Relaxed point defects in BiNb3O16Na9Ag3 (R3m)

Each is one defect in a periodic cell, named by the atoms that it adds and removes. Nearby atoms may have rearranged, and its site needn't be the most stable one. Unless it was free, the lattice is the bulk crystal's, which may come from another functional.

One O vacancy (Ag12Bi4Na36Nb12O63), relaxed in r2SCANh:
127
Lattice="6.5798 11.3966 0 -13.1596 0 0 6.5798 3.7989 10.848" pbc="T T T"
O -11.668 0.824 0.408
O -6.518 9.681 0.405
O 0.053 3.395 0.526
O -1.482 6.712 0.47
O 1.515 6.707 0.469
O 0.022 9.308 0.474
O 3.671 9.624 0.524
O -3.635 9.7 0.549
O -1.226 0.689 0.697
O -4.991 1.297 0.886
O -9.492 3.677 0.914
O -3.587 3.758 0.948
O -5.202 6.338 0.896
O -8.036 1.228 0.957
O -8.051 6.348 0.962
O -6.575 3.781 1.091
Ag 3.092 5.738 1.902
Ag -3.121 5.808 1.881
Na -4.938 8.387 1.895
Ag 0.085 11.189 1.883
Nb -8.277 2.763 1.999
Nb -4.814 2.807 1.985
Na 1.696 2.864 2.044
Na -0.001 5.642 1.966
Nb -6.609 5.77 1.994
Na -1.635 8.535 1.985
Na 1.674 8.541 1.972
Na -3.114 11.407 1.97
Na 3.363 11.414 2.007
Na -1.612 2.821 2.069
Na 4.86 8.463 2.105
Bi 6.686 11.322 2.204
O -9.533 2.047 3.21
O -3.61 2.078 3.207
O -6.572 7.219 3.2
O 0.067 1.726 3.292
O -6.559 2.201 3.288
O -7.955 4.567 3.291
O -5.209 4.589 3.281
O 5.093 10.471 3.286
O -1.525 5.044 3.636
O 1.552 5.104 3.606
O -2.974 7.495 3.596
O 1.306 10.179 3.586
O 2.958 7.578 3.656
O -1.561 10.176 3.677
O -0.034 7.597 3.786
Ag 0.017 3.611 4.612
Ag 3.381 9.656 4.605
Na 3.283 3.848 4.738
Na -4.903 6.631 4.721
Nb -1.737 6.568 4.687
Nb 1.724 6.625 4.691
Ag -3.43 9.514 4.714
Nb -0.072 9.587 4.704
Na 1.636 12.295 4.712
Na 4.977 12.315 4.743
Bi -6.566 3.787 4.798
Na -3.218 3.763 4.763
Na 4.898 6.659 4.781
Na 6.44 9.311 4.753
Na -1.672 12.313 4.787
Na 8.319 12.525 4.77
O -8.071 2.934 5.905
O -5.071 2.915 5.894
O -6.568 5.523 5.9
O -2.963 5.876 5.911
O 2.93 5.908 5.914
O -0.025 11.003 5.914
O -0.012 6.012 5.98
O -1.413 8.379 5.984
O 1.331 8.413 5.973
O -5.021 8.934 6.22
O 3.656 11.254 6.344
O -1.445 2.574 6.381
O 1.405 2.63 6.389
O 5.072 8.777 6.435
O -3.61 11.424 6.363
O 6.59 11.39 6.501
Ag 3.114 13.337 7.292
Na -4.902 4.731 7.41
Na 1.635 4.722 7.438
Ag 6.633 7.391 7.368
Nb 4.862 10.342 7.446
Nb 8.316 10.442 7.373
Na 1.676 10.465 7.448
Na 0.016 13.272 7.417
Nb 6.565 13.401 7.44
Ag 10.035 13.48 7.381
Na -1.713 4.682 7.495
Na 5.026 4.706 7.499
Na -3.348 7.593 7.455
Bi -0.015 7.589 7.5
Na 3.35 7.554 7.495
Na -1.664 10.542 7.519
O -1.51 6.722 8.614
O 1.491 6.724 8.606
O -0.004 9.318 8.611
O -3.643 9.686 8.583
O -0.003 3.409 8.663
O 3.627 9.659 8.661
O 6.611 9.799 8.69
O 5.219 12.154 8.717
O 7.959 12.182 8.698
O -3.55 3.719 9.032
O -5.187 6.417 8.997
O -1.519 12.57 9.047
O 1.625 12.674 8.998
O 3.732 3.673 9.118
O -6.537 3.764 9.188
O 5.15 6.306 9.172
Ag 3.125 5.717 10.023
Ag -3.125 5.797 10.023
Ag 0.086 11.179 10.014
Na 0.009 5.653 10.108
Na -1.623 8.525 10.137
Na 1.683 8.527 10.108
Na 8.234 8.5 10.133
Na 3.29 11.42 10.139
Nb 1.756 14.212 10.097
Nb 6.649 5.753 10.179
Na 4.916 8.441 10.214
Na 9.94 11.349 10.183
Bi 6.599 11.375 10.215
Nb 11.532 14.076 10.174
Na 8.318 14.241 10.161
Na 4.924 14.265 10.186
